Relaxed surfaces of Ta3C8Sc6Br (P-3m1)

Miller indices refer to the conventional cell with roughly a = 3.3 Å, c = 25.3 Å. A slab's termination, or an adsorbate's site, needn't be the most stable one. Unless it was free, the lattice is the bulk crystal's, which may come from another functional.

A (0001) slab (1 Br, 8 C, 6 Sc and 3 Ta atoms), relaxed in r2SCAN with the first 11 atoms held:
18
Lattice="3.2579 0 0 -1.6289 2.8214 0 0 0 37.8876" pbc="T T F"
Sc 0 0 12.189
C 0 1.881 13.591
Ta 1.629 0.94 14.823
C 0 0 16.039
Sc 0 1.881 17.441
C 1.629 0.94 18.839
Ta 0 0 20.061
C 0 1.881 21.283
Sc 1.629 0.94 22.681
C 0 0 24.083
Ta 0 1.881 25.3
Br 0 0 7.659
Sc 0 1.881 9.578
C 1.629 0.94 10.801
C 1.629 0.94 26.556
Sc 0 0 27.912
C 0 1.881 29.423
Sc 1.629 0.94 30.433
